Relaxed crystal structures

CsPN2 (C2/c), relaxed in HSE06:
{"group": "C2/c", "cell": {"a": 6.658, "b": 11.25, "c": 4.542, "beta": 108.85}, "sites": [["Cs", "4e", 0, 0.1561, 0.25], ["P", "4e", 0, 0.5011, 0.25], ["N", "8f", 0.1374, 0.4247, 0.0668]]}

CsNbN2 (Fd-3m), relaxed in HSE06:
{"group": "Fd-3m", "origin": 2, "cell": {"a": 8.865}, "sites": [["Nb", "8a", 0.125, 0.125, 0.125], ["Cs", "8b", 0.375, 0.375, 0.375], ["N", "16c", 0, 0, 0]]}

NaNbN2 (R-3m), relaxed in HSE06:
{"group": "R-3m", "cell": {"a": 3.112, "c": 16.923}, "sites": [["Nb", "3a", 0, 0, 0], ["Na", "3b", 0, 0, 0.5], ["N", "6c", 0, 0, 0.2695]]}

LiZr2N3 (P-3m1), relaxed in HSE06:
{"group": "P-3m1", "cell": {"a": 3.242, "c": 7.739}, "sites": [["Li", "1a", 0, 0, 0], ["N", "2d", "1/3", "2/3", 0.1892], ["Zr", "2d", "2/3", "1/3", 0.3152], ["N", "1b", 0, 0, 0.5]]}

Li2NbN2F (P-3m1), relaxed in HSE06:
{"group": "P-3m1", "cell": {"a": 3.05, "c": 7.313}, "sites": [["Nb", "1a", 0, 0, 0], ["N", "2d", "1/3", "2/3", 0.1506], ["Li", "2d", "2/3", "1/3", 0.3454], ["F", "1b", 0, 0, 0.5]]}

Li2NbN2F (P-3m1), relaxed in r2SCAN:
{"group": "P-3m1", "cell": {"a": 3.06, "c": 7.306}, "sites": [["Nb", "1a", 0, 0, 0], ["N", "2d", "1/3", "2/3", 0.1524], ["Li", "2d", "2/3", "1/3", 0.3465], ["F", "1b", 0, 0, 0.5]]}

Li6Tc3N6HF2 (P63/mcm), relaxed in HSE06:
{"group": "P6_3/mcm", "cell": {"a": 4.809, "c": 15.321}, "sites": [["H", "2b", 0, 0, 0], ["F", "4d", "1/3", "2/3", 0], ["Tc", "2a", 0, 0, 0.25], ["Tc", "4c", "1/3", "2/3", 0.25], ["Li", "12k", 0.665, 0, 0.0756], ["N", "12k", 0.3331, 0, 0.1693]]}

Li6Tc3N6HF2 (P63/mcm), relaxed in r2SCAN:
{"group": "P6_3/mcm", "cell": {"a": 4.843, "c": 15.304}, "sites": [["H", "2b", 0, 0, 0], ["F", "4d", "1/3", "2/3", 0], ["Tc", "2a", 0, 0, 0.25], ["Tc", "4c", "1/3", "2/3", 0.25], ["Li", "12k", 0.6645, 0, 0.0752], ["N", "12k", 0.3331, 0, 0.1683]]}

Li2Tc2N3H (P63/mmc), relaxed in HSE06:
{"group": "P6_3/mmc", "cell": {"a": 2.835, "c": 20.504}, "sites": [["H", "2a", 0, 0, 0], ["Li", "4f", "2/3", "1/3", 0.0565], ["N", "4f", "1/3", "2/3", 0.1255], ["Tc", "4e", 0, 0, 0.1833], ["N", "2c", "1/3", "2/3", 0.25]]}

Zr2AlN (P63/mmc), relaxed in HSE06:
{"group": "P6_3/mmc", "cell": {"a": 3.236, "c": 14.312}, "sites": [["N", "2a", 0, 0, 0], ["Zr", "4f", "1/3", "2/3", 0.0884], ["Al", "2d", "1/3", "2/3", 0.75]]}

Ti2AlN (P63/mmc), relaxed in HSE06:
{"group": "P6_3/mmc", "cell": {"a": 2.961, "c": 13.566}, "sites": [["N", "2a", 0, 0, 0], ["Ti", "4f", "1/3", "2/3", 0.0856], ["Al", "2d", "1/3", "2/3", 0.75]]}

Li4Tc2ON4 (Pmma), relaxed in HSE06:
{"group": "Pmma", "cell": {"a": 15.765, "b": 2.813, "c": 4.769}, "sites": [["O", "2a", 0, 0, 0], ["Tc", "2e", 0.25, 0, 0.0705], ["Tc", "2f", 0.25, 0.5, 0.5671], ["N", "4i", 0.1708, 0, 0.4028], ["N", "4j", 0.1725, 0.5, 0.9018], ["Li", "4i", 0.0916, 0, 0.7551], ["Li", "4j", 0.065, 0.5, 0.1465]]}

Ti2InN (P63/mmc), relaxed in HSE06:
{"group": "P6_3/mmc", "cell": {"a": 3.056, "c": 13.974}, "sites": [["N", "2a", 0, 0, 0], ["Ti", "4f", "1/3", "2/3", 0.0791], ["In", "2d", "1/3", "2/3", 0.75]]}

Li6Tc3N6HF2 (P63/mmc), relaxed in HSE06:
{"group": "P6_3/mmc", "cell": {"a": 2.776, "c": 45.979}, "sites": [["H", "2a", 0, 0, 0], ["Li", "4f", "2/3", "1/3", 0.0252], ["N", "4f", "1/3", "2/3", 0.0561], ["Tc", "4e", 0, 0, 0.0831], ["N", "4f", "1/3", "2/3", 0.11], ["Li", "4f", "2/3", "1/3", 0.1413], ["F", "4e", 0, 0, 0.1665], ["Li", "4f", "1/3", "2/3", 0.1917], ["N", "4f", "2/3", "1/3", 0.2231], ["Tc", "2b", 0, 0, 0.25]]}

Li6Tc3N6HF2 (P63/mcm), relaxed in HSE06:
{"group": "P6_3/mcm", "cell": {"a": 4.854, "c": 16.713}, "sites": [["H", "2b", 0, 0, 0], ["F", "4d", "1/3", "2/3", 0], ["Tc", "2a", 0, 0, 0.25], ["Tc", "4c", "1/3", "2/3", 0.25], ["Li", "12k", 0.3365, 0, 0.0673], ["N", "12k", 0.3331, 0, 0.1772]]}
